Relaxed structures from a DFT study of the Al-terminated θ-CuAl2(110) / 1 atomic plane of rock-salt TiN(001) / Al-terminated θ-CuAl2(110) junction

They can include metastable forms and reference structures, such as a clean host or a free molecule. Learned potentials proposed many of the starting structures, and made any amorphous part.

The stack (Al100Cu60N12Ti12), relaxed in r2SCAN under constraints:
184
Lattice="8.3926 0 0 -4.0501 12.3561 0 0 0 38" pbc="T T F"
Al 3.543 1.291 6.5
Al -0.624 3.762 6.5
Al 3.602 6.233 6.5
Al -0.565 8.704 6.5
Al 3.66 11.176 6.5
Cu 7.74 1.291 7.248
Cu 3.573 3.762 7.248
Cu -0.594 6.233 7.248
Cu 3.631 8.704 7.248
Cu -0.536 11.176 7.248
Cu 1.431 0.055 7.256
Cu 5.656 2.526 7.256
Cu 1.489 4.998 7.256
Cu 5.715 7.469 7.256
Cu 1.548 9.94 7.256
Al 5.627 0.055 8.004
Al 1.46 2.526 8.004
Al 5.685 4.998 8.004
Al 1.518 7.469 8.004
Al -2.649 9.94 8.004
Al 8.382 0.001 9.357
Al 2.872 0.11 9.357
Al 4.215 2.472 9.357
Al 7.097 2.581 9.357
Al 0.048 4.943 9.357
Al 2.93 5.052 9.357
Al 4.273 7.414 9.357
Al -1.237 7.523 9.357
Al 0.106 9.885 9.357
Al 2.989 9.994 9.357
Al 5.627 0.055 10.711
Al 1.46 2.526 10.711
Al 5.685 4.998 10.711
Al 1.518 7.469 10.711
Al -2.649 9.94 10.711
Cu 7.746 1.314 11.438
Cu 5.64 2.519 11.446
Cu -0.601 6.208 11.424
Cu 3.638 8.732 11.449
Cu 1.547 9.943 11.425
Cu -0.547 11.146 11.446
Cu 1.432 0.07 11.454
Cu 3.575 3.766 11.48
Cu 1.505 5.003 11.457
Cu 5.711 7.454 11.456
Al 3.538 1.272 12.241
Al -0.624 3.76 12.206
Al -0.558 8.657 12.214
Al 3.653 11.224 12.226
Al 3.608 6.253 12.27
Al 6.361 1.237 13.534
Al 2.082 3.705 13.526
Al 5.085 3.809 13.529
Al 0.775 6.287 13.525
Al 2.171 8.621 13.484
Al 5.055 8.694 13.51
Al -1.967 11.199 13.518
Al 0.917 11.253 13.493
Al 0.742 1.297 13.613
Al -1.999 6.224 13.599
Al -0.63 3.764 14.883
Al -0.567 8.601 14.932
Al 3.631 11.312 14.95
Al 3.478 1.242 14.997
Al 3.691 6.266 15.06
Cu 3.594 3.77 15.472
Cu 1.541 9.93 15.504
Cu 5.605 2.377 15.619
Cu 1.536 5.128 15.612
Cu 3.621 8.702 15.553
Cu -0.549 11.144 15.573
Cu -0.619 6.19 15.746
Cu 7.763 1.35 15.834
Al -2.676 9.948 15.766
Al 1.523 2.724 16.138
Cu 1.479 0.095 16.196
Al 5.659 4.816 16.219
Cu 5.712 7.437 16.215
Al 1.51 7.538 16.23
Al 1.507 12.298 16.263
Ti -0.597 3.731 17.77
N 1.512 3.671 17.948
N 5.656 3.892 17.982
N 1.522 7.757 18.149
Ti 3.687 7.85 18.137
Ti 3.585 3.74 18.191
Ti 1.574 9.872 18.172
N 1.573 12.04 18.185
Ti 3.715 11.978 18.164
Ti -0.622 7.74 18.312
N 5.741 7.745 18.301
N -2.6 11.983 18.29
Ti 5.718 1.746 18.436
N 7.747 1.741 18.446
N 3.646 9.859 18.457
Ti 1.409 1.636 18.61
N 3.574 1.729 18.598
Ti 1.511 5.746 18.557
N -0.528 9.802 18.562
Ti -2.67 9.864 18.583
Ti -0.528 11.97 18.575
N -0.56 5.595 18.765
N 3.584 5.815 18.799
Ti 5.692 5.756 18.977
Al 3.585 1.949 20.517
Cu -0.616 2.049 20.532
Al -0.564 4.671 20.528
Al -0.462 9.544 20.484
Al 3.573 6.762 20.609
Cu 3.617 9.392 20.552
Cu 5.725 8.136 20.913
Cu 5.715 3.297 21.002
Al 3.721 11.895 20.981
Cu 3.56 4.358 21.135
Cu -0.509 7.109 21.129
Cu 1.475 0.784 21.194
Cu 1.594 10.698 21.174
Cu -0.495 11.912 21.243
Cu 1.502 5.717 21.276
Al 1.405 3.22 21.687
Al 5.663 0.885 21.815
Al 1.618 8.245 21.75
Al -2.585 10.531 21.797
Al 5.725 5.722 21.865
Al 7.094 3.263 23.149
Al 4.354 8.19 23.134
Al 0.041 0.793 23.238
Al 4.321 3.199 23.222
Al 0.011 5.677 23.219
Al 3.014 5.782 23.221
Al -1.265 8.249 23.213
Al 3.012 10.643 23.23
Al 2.925 0.866 23.263
Al 0.129 10.59 23.254
Al 5.654 0.83 24.534
Al 1.488 3.233 24.478
Al 5.72 5.727 24.542
Al 1.558 8.215 24.506
Al -2.607 10.619 24.521
Cu 1.458 0.755 25.298
Cu -0.615 2.033 25.291
Cu 5.697 3.279 25.324
Cu 3.591 4.484 25.29
Cu 1.521 5.721 25.267
Cu -0.544 6.968 25.302
Cu -2.65 8.173 25.31
Cu 3.664 9.417 25.294
Cu 1.593 10.696 25.301
Cu -0.502 11.899 25.323
Al 3.578 2.018 26.037
Al -0.589 4.489 26.037
Al 3.636 6.96 26.037
Al -0.531 9.432 26.037
Al 3.695 11.903 26.037
Al 6.333 1.964 27.39
Al 0.823 2.072 27.39
Al 2.166 4.435 27.39
Al 5.048 4.543 27.39
Al -2.001 6.906 27.39
Al 0.881 7.015 27.39
Al 2.224 9.377 27.39
Al 5.107 9.486 27.39
Al -1.943 11.848 27.39
Al 0.94 11.957 27.39
Al 3.578 2.018 28.744
Al -0.589 4.489 28.744
Al 3.636 6.96 28.744
Al -0.531 9.432 28.744
Al 3.695 11.903 28.744
Cu 1.465 0.782 29.5
Cu -0.619 2.018 29.492
Cu 5.691 3.254 29.5
Cu 3.607 4.489 29.492
Cu 1.524 5.725 29.5
Cu -0.56 6.96 29.492
Cu -2.644 8.196 29.5
Cu 3.666 9.432 29.492
Cu 1.582 10.667 29.5
Cu -0.502 11.903 29.492
Al 5.661 0.782 30.248
Al 1.494 3.254 30.248
Al 5.72 5.725 30.248
Al 1.553 8.196 30.248
Al -2.614 10.667 30.248

The stack (Al100Cu60N12Ti12), relaxed in r2SCAN under constraints:
184
Lattice="8.3926 0 0 -4.0501 12.3561 0 0 0 38" pbc="T T F"
Al 3.543 1.291 6.5
Al -0.624 3.762 6.5
Al 3.602 6.233 6.5
Al -0.565 8.704 6.5
Al 3.66 11.176 6.5
Cu 7.74 1.291 7.248
Cu 3.573 3.762 7.248
Cu -0.594 6.233 7.248
Cu 3.631 8.704 7.248
Cu -0.536 11.176 7.248
Cu 1.431 0.055 7.256
Cu 5.656 2.526 7.256
Cu 1.489 4.998 7.256
Cu 5.715 7.469 7.256
Cu 1.548 9.94 7.256
Al 5.627 0.055 8.004
Al 1.46 2.526 8.004
Al 5.685 4.998 8.004
Al 1.518 7.469 8.004
Al -2.649 9.94 8.004
Al 8.382 0.001 9.357
Al 2.872 0.11 9.357
Al 4.215 2.472 9.357
Al 7.097 2.581 9.357
Al 0.048 4.943 9.357
Al 2.93 5.052 9.357
Al 4.273 7.414 9.357
Al -1.237 7.523 9.357
Al 0.106 9.885 9.357
Al 2.989 9.994 9.357
Al 5.627 0.055 10.711
Al 1.46 2.526 10.711
Al 5.685 4.998 10.711
Al 1.518 7.469 10.711
Al -2.649 9.94 10.711
Cu 1.417 0.046 11.444
Cu 5.669 2.535 11.444
Cu 3.562 3.746 11.434
Cu 5.715 7.469 11.442
Cu -0.526 11.192 11.434
Cu 7.74 1.291 11.475
Cu 1.484 4.992 11.459
Cu -0.584 6.265 11.451
Cu 3.621 8.672 11.451
Cu 1.552 9.946 11.459
Al 3.543 1.291 12.191
Al -0.617 3.782 12.24
Al 3.607 6.189 12.239
Al -0.57 8.749 12.239
Al 3.654 11.155 12.24
Al 6.225 1.233 13.511
Al 0.862 1.349 13.511
Al 4.949 3.832 13.516
Al 0.841 6.23 13.541
Al 6.362 6.159 13.504
Al 2.196 8.708 13.541
Al 5.068 8.78 13.503
Al -1.912 11.106 13.515
Al 2.169 3.765 13.606
Al 0.867 11.174 13.606
Al 3.543 1.292 14.865
Al -0.54 3.802 14.998
Al 3.593 6.122 14.961
Al -0.557 8.817 14.961
Al 3.576 11.138 14.998
Cu 7.74 1.292 15.455
Cu 5.715 7.47 15.519
Cu 5.714 2.678 15.576
Cu -0.58 6.264 15.589
Cu 3.616 8.674 15.589
Cu -2.677 12.261 15.575
Cu 3.548 3.69 15.782
Cu -0.512 11.249 15.781
Al 1.518 7.469 15.884
Al 5.681 0.271 16.162
Al 1.405 2.312 16.163
Cu 1.443 4.933 16.151
Al 5.741 5.102 16.198
Al -2.705 9.838 16.198
Cu 1.593 10.006 16.152
Ti 3.544 1.292 17.748
N 5.666 1.195 17.96
N 1.421 1.39 17.96
Ti 3.53 5.373 18.035
Ti -0.494 9.568 18.034
N 5.696 5.368 18.115
N -2.659 9.573 18.115
Ti 7.74 1.293 18.337
Ti -0.559 5.435 18.316
N 1.481 5.422 18.258
N 1.556 9.519 18.258
Ti 3.595 9.506 18.317
Ti 5.62 3.328 18.392
Ti 5.714 7.471 18.371
Ti -2.584 11.614 18.391
N -0.544 11.6 18.45
N 3.581 3.341 18.451
N -0.634 3.395 18.593
N 3.671 11.546 18.592
Ti 1.532 3.39 18.674
N 3.64 7.373 18.747
N -0.604 7.568 18.748
Ti 1.505 11.551 18.673
Ti 1.518 7.471 18.96
Al -0.679 3.661 20.51
Al 3.657 6.451 20.545
Al -0.62 8.492 20.546
Al 3.716 11.282 20.51
Cu 3.619 3.83 20.557
Cu -0.581 11.113 20.556
Al 3.544 1.294 20.824
Cu 1.514 5.073 20.926
Cu 1.524 9.87 20.927
Cu 1.446 0.089 21.119
Cu 5.642 2.499 21.12
Cu -0.651 6.085 21.132
Cu 3.689 8.858 21.133
Cu 7.74 1.293 21.189
Cu 5.715 7.471 21.253
Al 1.469 2.64 21.747
Al 5.602 4.962 21.71
Al -2.565 9.982 21.71
Al 1.568 12.302 21.747
Al 1.519 7.472 21.843
Al 2.894 4.997 23.102
Al 0.146 9.944 23.103
Al 2.867 0.053 23.167
Al 4.222 2.532 23.168
Al 7.094 2.604 23.204
Al 0.115 4.93 23.192
Al 4.201 7.413 23.197
Al -1.162 7.529 23.197
Al 2.925 10.013 23.193
Al 4.338 12.339 23.205
Al 5.635 0.013 24.469
Al 1.457 2.573 24.469
Al 5.681 4.98 24.468
Al 1.521 7.471 24.517
Al -2.64 9.963 24.468
Cu 3.579 3.771 25.249
Cu 5.717 7.471 25.233
Cu -0.538 11.172 25.249
Cu 1.443 0.09 25.257
Cu 7.742 1.293 25.266
Cu 5.648 2.497 25.257
Cu 1.501 5.016 25.274
Cu -0.606 6.227 25.264
Cu 3.647 8.716 25.264
Cu 1.539 9.926 25.274
Al 3.546 1.293 25.997
Al -0.621 3.764 25.997
Al 3.604 6.236 25.997
Al -0.563 8.707 25.997
Al 3.663 11.178 25.997
Al 6.301 1.239 27.351
Al 0.791 1.348 27.351
Al 2.134 3.71 27.351
Al 5.016 3.819 27.351
Al 6.359 6.181 27.351
Al 0.849 6.29 27.351
Al 2.192 8.652 27.351
Al 5.075 8.761 27.351
Al -1.975 11.124 27.351
Al 0.908 11.232 27.351
Al 3.546 1.293 28.705
Al -0.621 3.764 28.705
Al 3.604 6.236 28.705
Al -0.563 8.707 28.705
Al 3.663 11.178 28.705
Cu 1.433 0.058 29.46
Cu 7.742 1.293 29.453
Cu 5.659 2.529 29.46
Cu 3.575 3.764 29.453
Cu 1.491 5 29.46
Cu -0.592 6.236 29.453
Cu 5.717 7.471 29.46
Cu 3.633 8.707 29.453
Cu 1.55 9.942 29.46
Cu -0.534 11.178 29.453
Al 5.629 0.058 30.208
Al 1.462 2.529 30.208
Al 5.688 5 30.208
Al 1.521 7.471 30.208
Al -2.646 9.942 30.208

The stack (Al100Cu60N12Ti12), relaxed in r2SCAN under constraints:
184
Lattice="8.3926 0 0 -4.0501 12.3561 0 0 0 38" pbc="T T F"
Al 3.543 1.291 6.5
Al -0.624 3.762 6.5
Al 3.602 6.233 6.5
Al -0.565 8.704 6.5
Al 3.66 11.176 6.5
Cu 7.74 1.291 7.248
Cu 3.573 3.762 7.248
Cu -0.594 6.233 7.248
Cu 3.631 8.704 7.248
Cu -0.536 11.176 7.248
Cu 1.431 0.055 7.256
Cu 5.656 2.526 7.256
Cu 1.489 4.998 7.256
Cu 5.715 7.469 7.256
Cu 1.548 9.94 7.256
Al 5.627 0.055 8.004
Al 1.46 2.526 8.004
Al 5.685 4.998 8.004
Al 1.518 7.469 8.004
Al -2.649 9.94 8.004
Al 8.382 0.001 9.357
Al 2.872 0.11 9.357
Al 4.215 2.472 9.357
Al 7.097 2.581 9.357
Al 0.048 4.943 9.357
Al 2.93 5.052 9.357
Al 4.273 7.414 9.357
Al -1.237 7.523 9.357
Al 0.106 9.885 9.357
Al 2.989 9.994 9.357
Al 5.627 0.055 10.711
Al 1.46 2.526 10.711
Al 5.685 4.998 10.711
Al 1.518 7.469 10.711
Al -2.649 9.94 10.711
Cu 1.43 0.063 11.447
Cu 7.748 1.319 11.432
Cu -0.599 6.215 11.43
Cu 1.554 9.941 11.431
Cu 5.643 2.522 11.451
Cu 3.569 3.754 11.473
Cu 1.501 5.004 11.463
Cu 5.712 7.457 11.459
Cu 3.64 8.733 11.456
Cu -0.542 11.145 11.454
Al 3.533 1.269 12.246
Al -0.626 3.768 12.232
Al 3.606 6.245 12.248
Al -0.556 8.664 12.22
Al 3.656 11.224 12.231
Al 6.361 1.232 13.52
Al 2.074 3.708 13.537
Al 5.064 3.821 13.521
Al 0.782 6.279 13.545
Al 2.171 8.625 13.506
Al 5.056 8.678 13.525
Al -1.947 11.2 13.52
Al 0.908 11.251 13.505
Al 0.75 1.296 13.601
Al -1.999 6.211 13.596
Al -0.627 3.77 14.925
Al -0.534 8.594 14.925
Al 3.432 1.244 15.046
Al 3.683 6.26 15.025
Al 3.656 11.302 14.951
Cu 3.573 3.759 15.468
Cu 1.556 9.967 15.522
Cu 5.589 2.38 15.576
Cu 3.632 8.727 15.574
Cu -0.539 11.188 15.622
Cu 1.551 5.138 15.673
Cu -0.619 6.195 15.742
Cu 7.762 1.353 15.763
Al -2.639 9.939 15.756
Al 1.466 2.733 16.212
Al 5.675 4.793 16.224
Cu 5.666 7.411 16.159
Cu 1.419 0.084 16.331
Al 1.573 7.557 16.251
Al 1.587 12.347 16.281
N 1.451 3.782 17.988
N 5.686 4.004 18.041
Ti -0.655 8.02 18.004
Ti -0.599 3.871 18.072
Ti 3.523 3.865 18.059
N 1.53 7.896 18.155
N 5.681 7.94 18.221
Ti 1.521 10.027 18.167
N 1.584 12.161 18.215
Ti -0.558 12.104 18.288
Ti 3.647 7.961 18.372
N -0.549 10.029 18.438
N -2.648 12.157 18.389
Ti 5.599 1.869 18.455
Ti -2.639 10.082 18.54
N 3.565 1.89 18.605
N 3.611 10.025 18.612
N 7.715 1.935 18.672
Ti 3.674 12.159 18.661
Ti 1.507 1.81 18.823
N 3.56 5.826 18.786
N -0.599 6.048 18.839
Ti 1.452 5.961 18.756
Ti 5.721 5.965 18.768
Cu -0.567 9.745 20.496
Al 3.608 9.839 20.546
Al -0.721 2.273 20.576
Al 3.57 5.037 20.603
Al -0.613 7.096 20.615
Cu 3.579 2.418 20.667
Cu 1.471 3.634 21.085
Cu 1.483 8.477 21.064
Al -0.559 12.247 21.072
Cu -0.698 4.691 21.155
Cu -2.659 10.997 21.205
Cu 5.613 1.102 21.253
Cu 3.656 7.449 21.25
Cu 3.639 12.218 21.305
Cu 5.672 6.07 21.359
Al 5.562 3.569 21.802
Al -2.579 8.585 21.781
Al 1.386 1.235 21.902
Al 1.479 6.06 21.902
Al 1.539 10.884 21.875
Al 2.851 3.619 23.231
Al 0.103 8.533 23.226
Al 4.189 1.152 23.302
Al 7.074 1.204 23.321
Al 0.07 3.55 23.282
Al 4.181 6.008 23.305
Al -1.222 6.122 23.29
Al 2.884 8.597 23.306
Al 4.287 10.934 23.322
Al -1.251 10.985 23.307
Al 1.409 1.166 24.607
Al 5.639 3.584 24.579
Al 1.478 6.061 24.594
Al -2.681 8.56 24.58
Al 1.539 10.961 24.596
Cu 5.605 1.096 25.37
Cu 3.533 2.373 25.367
Cu 1.451 3.615 25.397
Cu -0.649 4.825 25.363
Cu 5.676 6.075 25.354
Cu 3.602 7.308 25.375
Cu 1.497 8.511 25.395
Cu -0.578 9.766 25.38
Cu -2.656 11.04 25.373
Cu 3.641 12.244 25.396
Al -0.666 2.361 26.115
Al 3.56 4.832 26.115
Al -0.607 7.303 26.115
Al 3.618 9.774 26.115
Al -0.549 12.245 26.115
Al 2.089 2.306 27.469
Al 4.972 2.415 27.469
Al 6.315 4.777 27.469
Al 0.804 4.886 27.469
Al 2.148 7.249 27.469
Al 5.03 7.357 27.469
Al -2.019 9.72 27.469
Al 0.863 9.829 27.469
Al 2.206 12.191 27.469
Al -3.304 12.3 27.469
Al -0.666 2.361 28.823
Al 3.56 4.832 28.823
Al -0.607 7.303 28.823
Al 3.618 9.774 28.823
Al -0.549 12.245 28.823
Cu 5.614 1.125 29.578
Cu 3.53 2.361 29.571
Cu 1.447 3.596 29.578
Cu -0.637 4.832 29.571
Cu 5.672 6.067 29.578
Cu 3.589 7.303 29.571
Cu 1.505 8.539 29.578
Cu -0.578 9.774 29.571
Cu -2.662 11.01 29.578
Cu 3.647 12.245 29.571
Al 1.418 1.125 30.326
Al 5.643 3.596 30.326
Al 1.476 6.067 30.326
Al -2.691 8.539 30.326
Al 1.535 11.01 30.326

The stack (Al104Cu62N12Ti12), relaxed in r2SCAN under constraints:
190
Lattice="8.3926 0 0 -4.0501 12.3561 0 0 0 38" pbc="T T F"
Al 3.543 1.291 6.5
Al -0.624 3.762 6.5
Al 3.602 6.233 6.5
Al -0.565 8.704 6.5
Al 3.66 11.176 6.5
Cu 7.74 1.291 7.248
Cu 3.573 3.762 7.248
Cu -0.594 6.233 7.248
Cu 3.631 8.704 7.248
Cu -0.536 11.176 7.248
Cu 1.431 0.055 7.256
Cu 5.656 2.526 7.256
Cu 1.489 4.998 7.256
Cu 5.715 7.469 7.256
Cu 1.548 9.94 7.256
Al 5.627 0.055 8.004
Al 1.46 2.526 8.004
Al 5.685 4.998 8.004
Al 1.518 7.469 8.004
Al -2.649 9.94 8.004
Al 8.382 0.001 9.357
Al 2.872 0.11 9.357
Al 4.215 2.472 9.357
Al 7.097 2.581 9.357
Al 0.048 4.943 9.357
Al 2.93 5.052 9.357
Al 4.273 7.414 9.357
Al -1.237 7.523 9.357
Al 0.106 9.885 9.357
Al 2.989 9.994 9.357
Al 5.627 0.055 10.711
Al 1.46 2.526 10.711
Al 5.685 4.998 10.711
Al 1.518 7.469 10.711
Al -2.649 9.94 10.711
Cu 1.512 5.035 11.449
Cu 1.427 0.04 11.458
Cu 7.728 1.264 11.475
Cu 5.638 2.502 11.456
Cu 3.578 3.767 11.452
Cu -0.609 6.228 11.459
Cu 5.689 7.461 11.474
Cu 3.626 8.696 11.507
Cu 1.567 9.958 11.476
Cu -0.533 11.184 11.464
Al -0.616 3.758 11.96
Al -0.562 8.702 11.979
Al 3.529 1.28 12.224
Al 3.667 11.174 12.219
Al 3.607 6.238 12.283
Al 2.08 3.658 13.483
Al 4.966 3.838 13.543
Al 6.275 1.222 13.578
Al 0.748 1.289 13.577
Al -2.038 6.24 13.624
Al 0.838 6.267 13.578
Al 2.177 8.666 13.636
Al -2.01 11.141 13.592
Al 0.871 11.207 13.623
Al 5.015 8.726 13.652
Al -0.77 3.814 14.528
Al -0.636 8.716 14.549
Al 3.498 1.213 14.918
Al 3.591 11.118 14.92
Al 3.643 6.245 14.986
Cu 3.481 3.688 15.545
Cu 5.559 2.505 15.648
Cu 1.393 4.841 15.615
Cu 7.736 1.536 15.71
Cu -0.612 11.063 15.709
Cu 1.369 0.07 15.753
Cu -0.597 6.21 15.768
Cu 3.65 8.736 15.812
Cu 1.482 9.895 15.798
Cu 5.725 7.516 15.903
Al 5.468 4.893 16.431
Al 1.695 7.301 16.441
Al 5.437 0.108 16.531
Al 1.598 2.414 16.537
Cu -0.464 8.546 16.818
Al -2.66 10.131 16.829
Al -0.499 4.008 17.122
Al 3.924 12.251 17.461
Ti 2.339 4.647 18.131
N 4.398 0.307 18.248
Ti 4.396 2.486 18.171
N 4.364 4.693 18.195
Ti 4.257 6.778 18.228
Ti 2.445 0.3 18.259
N 2.13 6.657 18.274
N 2.232 2.358 18.37
Ti 0.249 10.482 18.459
Ti -0.058 6.516 18.564
N -0.003 8.515 18.743
N -2.056 10.628 18.713
N 0 4.468 18.946
N -2.055 6.58 18.915
Ti -2 8.579 19.097
Ti 6.084 4.612 19.199
N 8.151 0.379 19.287
Ti -0.454 2.438 19.396
N 5.985 2.431 19.409
Ti 2.078 8.316 19.429
N 4.204 8.437 19.383
Ti 5.987 0.252 19.487
N 1.97 10.401 19.462
Ti 3.994 10.448 19.527
Al 2.408 2.841 20.196
Al -1.56 11.088 20.537
Al 0.599 4.962 20.83
Cu -1.597 6.547 20.84
Al 0.39 0.324 21.12
Al 4.945 2.629 21.126
Al 4.637 7.791 21.217
Al 0.864 10.199 21.226
Cu 2.682 6.357 21.845
Cu 0.606 7.577 21.753
Cu 2.645 1.198 21.947
Cu 0.62 2.667 21.905
Cu 6.943 4.029 21.949
Cu 4.85 5.197 21.859
Cu -1.464 8.883 21.89
Cu 4.822 0.231 22.008
Cu 4.94 10.252 22.043
Cu 2.851 11.405 22.113
Al 6.883 1.524 22.739
Al 2.74 3.975 22.736
Al 2.688 8.847 22.671
Al -1.425 6.376 23.109
Al -1.291 11.278 23.131
Al 5.46 3.884 24.034
Al 1.316 6.366 24.005
Al 4.154 6.426 24.021
Al -0.023 8.851 24.033
Al 1.241 1.446 24.079
Al 4.106 1.513 24.079
Al -0.052 3.951 24.066
Al 5.493 8.824 24.079
Al 1.365 11.253 24.113
Al 4.252 11.434 24.175
Al 6.852 1.454 25.433
Al 2.664 3.916 25.438
Al 2.724 8.852 25.374
Al -1.5 6.388 25.679
Al -1.445 11.332 25.699
Cu 4.743 0.233 26.202
Cu 2.654 1.47 26.182
Cu 0.562 2.695 26.2
Cu 6.864 3.906 26.193
Cu 4.765 5.132 26.181
Cu 2.706 6.394 26.151
Cu 0.642 7.629 26.183
Cu -1.453 8.862 26.198
Cu 4.819 10.055 26.208
Cu 2.753 11.323 26.205
Al 0.529 0.208 26.946
Al 4.754 2.679 26.946
Al 0.587 5.15 26.946
Al 4.813 7.621 26.946
Al 0.646 10.092 26.946
Al 3.284 0.153 28.3
Al 6.166 0.262 28.3
Al 7.509 2.624 28.3
Al 1.999 2.733 28.3
Al 3.342 5.096 28.3
Al 6.225 5.204 28.3
Al -0.825 7.567 28.3
Al 2.058 7.676 28.3
Al 3.401 10.038 28.3
Al -2.109 10.147 28.3
Al 0.529 0.208 29.654
Al 4.754 2.679 29.654
Al 0.587 5.15 29.654
Al 4.813 7.621 29.654
Al 0.646 10.092 29.654
Cu 4.725 0.208 30.402
Cu 2.642 1.443 30.409
Cu 0.558 2.679 30.402
Cu 6.867 3.914 30.409
Cu 4.784 5.15 30.402
Cu 2.7 6.386 30.409
Cu 0.617 7.621 30.402
Cu -1.467 8.857 30.409
Cu 4.842 10.092 30.402
Cu 2.759 11.328 30.409
Al 6.838 1.443 31.157
Al 2.671 3.914 31.157
Al -1.496 6.386 31.157
Al 2.729 8.857 31.157
Al -1.438 11.328 31.157

The stack (Al100Cu60N12Ti12), relaxed in r2SCAN under constraints:
184
Lattice="8.3926 0 0 -4.0501 12.3561 0 0 0 38" pbc="T T F"
Al 3.543 1.291 6.5
Al -0.624 3.762 6.5
Al 3.602 6.233 6.5
Al -0.565 8.704 6.5
Al 3.66 11.176 6.5
Cu 7.74 1.291 7.248
Cu 3.573 3.762 7.248
Cu -0.594 6.233 7.248
Cu 3.631 8.704 7.248
Cu -0.536 11.176 7.248
Cu 1.431 0.055 7.256
Cu 5.656 2.526 7.256
Cu 1.489 4.998 7.256
Cu 5.715 7.469 7.256
Cu 1.548 9.94 7.256
Al 5.627 0.055 8.004
Al 1.46 2.526 8.004
Al 5.685 4.998 8.004
Al 1.518 7.469 8.004
Al -2.649 9.94 8.004
Al 8.382 0.001 9.357
Al 2.872 0.11 9.357
Al 4.215 2.472 9.357
Al 7.097 2.581 9.357
Al 0.048 4.943 9.357
Al 2.93 5.052 9.357
Al 4.273 7.414 9.357
Al -1.237 7.523 9.357
Al 0.106 9.885 9.357
Al 2.989 9.994 9.357
Al 5.627 0.055 10.711
Al 1.46 2.526 10.711
Al 5.685 4.998 10.711
Al 1.518 7.469 10.711
Al -2.649 9.94 10.711
Cu 7.763 1.306 11.433
Cu 5.674 2.54 11.441
Cu -0.611 6.218 11.446
Cu 1.535 9.926 11.441
Cu 1.418 0.018 11.474
Cu 3.578 3.799 11.46
Cu 1.503 5.025 11.471
Cu 5.713 7.474 11.475
Cu 3.645 8.729 11.478
Cu -0.559 11.109 11.484
Al 3.542 1.28 11.898
Al -0.614 3.765 12.224
Al 3.654 11.19 12.223
Al 3.625 6.271 12.306
Al -0.59 8.659 12.331
Al 6.384 1.219 13.512
Al 2.076 3.722 13.529
Al 5.058 3.807 13.519
Al 2.207 8.613 13.52
Al 0.94 11.227 13.514
Al 0.756 1.298 13.589
Al -2.037 6.236 13.619
Al 0.75 6.318 13.552
Al -2.013 11.083 13.637
Al 5.028 8.677 13.674
Al 3.481 1.251 14.455
Al -0.613 3.742 14.896
Al 3.802 11.387 14.913
Al 3.683 6.271 15.071
Al -0.805 8.733 15.165
Cu 3.568 3.708 15.488
Cu 1.563 9.904 15.498
Cu 5.611 2.344 15.565
Cu 1.534 5.131 15.597
Cu -0.517 11.257 15.583
Cu 7.785 1.343 15.786
Cu -0.659 6.175 15.763
Cu 1.503 0.087 16.175
Al 1.513 2.699 16.236
Al 5.637 4.738 16.183
Al 1.527 7.535 16.234
Cu 5.599 7.454 16.249
Al 3.751 9.167 16.239
Al 1.585 12.288 16.277
Cu 3.601 1.447 16.731
Ti -0.621 3.692 17.781
N 1.505 3.564 18.035
N 5.689 3.75 18.001
Ti -2.55 9.802 18.01
Ti -0.579 7.717 18.129
Ti 3.78 12.004 18.116
N 1.558 7.674 18.195
N -0.526 9.774 18.233
Ti 1.52 9.79 18.2
N -2.584 11.909 18.246
N 1.656 11.925 18.202
Ti 3.618 3.669 18.279
N 5.752 7.721 18.31
N 3.71 9.841 18.264
Ti -0.532 11.757 18.292
N -0.55 5.627 18.496
Ti 1.477 5.617 18.46
Ti 5.704 1.613 18.566
N 3.619 5.66 18.644
Ti 3.672 7.686 18.634
N 3.616 1.56 18.726
N 7.772 1.757 18.736
Ti 5.805 5.736 18.694
Ti 1.511 1.577 18.868
Al 3.672 10.162 20.255
Al -0.597 2.7 20.501
Al 3.664 0.63 20.623
Cu -0.543 5.338 20.572
Al 3.636 5.438 20.571
Cu -2.551 11.589 20.666
Cu -0.448 10.401 20.887
Cu 1.517 4.082 20.999
Al -0.548 7.887 20.963
Cu 7.762 0.254 21.051
Cu 1.613 9.08 21.1
Cu 3.676 3.029 21.161
Cu 5.757 6.615 21.213
Cu 3.677 7.855 21.233
Cu 5.732 1.666 21.257
Al 5.84 4.162 21.7
Al 1.492 1.638 21.811
Al 1.552 6.532 21.803
Al -2.66 9.242 21.757
Al 1.643 11.503 21.767
Al 0.115 4.149 23.13
Al -1.194 11.584 23.117
Al 4.23 1.619 23.218
Al 7.215 1.721 23.191
Al 2.903 4.21 23.216
Al -1.196 6.661 23.242
Al 0.182 9.151 23.196
Al 3.046 9.184 23.223
Al 4.43 11.531 23.179
Al 4.298 6.553 23.262
Al 1.499 1.682 24.498
Al 5.738 4.187 24.48
Al 1.575 6.585 24.516
Al -2.614 9.153 24.485
Al 1.621 11.565 24.528
Cu 7.775 0.452 25.285
Cu 5.71 1.703 25.262
Cu 3.627 2.922 25.273
Cu 1.524 4.13 25.303
Cu -0.548 5.39 25.274
Cu 5.765 6.662 25.292
Cu 3.676 7.88 25.304
Cu 1.58 9.077 25.276
Cu -0.492 10.352 25.28
Cu -2.568 11.595 25.281
Al 3.588 0.456 26.019
Al -0.579 2.927 26.019
Al 3.647 5.399 26.019
Al -0.52 7.87 26.019
Al 3.705 10.341 26.019
Al 6.343 0.402 27.373
Al 0.833 0.51 27.373
Al 2.176 2.873 27.373
Al 5.059 2.982 27.373
Al 6.402 5.344 27.373
Al 0.891 5.453 27.373
Al 2.235 7.815 27.373
Al 5.117 7.924 27.373
Al -1.932 10.287 27.373
Al 0.95 10.395 27.373
Al 3.588 0.456 28.727
Al -0.579 2.927 28.727
Al 3.647 5.399 28.727
Al -0.52 7.87 28.727
Al 3.705 10.341 28.727
Cu 7.784 0.456 29.475
Cu 5.701 1.692 29.482
Cu 3.617 2.927 29.475
Cu 1.534 4.163 29.482
Cu -0.55 5.399 29.475
Cu 5.759 6.634 29.482
Cu 3.676 7.87 29.475
Cu 1.592 9.105 29.482
Cu -0.491 10.341 29.475
Cu -2.575 11.577 29.482
Al 1.505 1.692 30.23
Al 5.73 4.163 30.23
Al 1.563 6.634 30.23
Al -2.604 9.105 30.23
Al 1.622 11.577 30.23
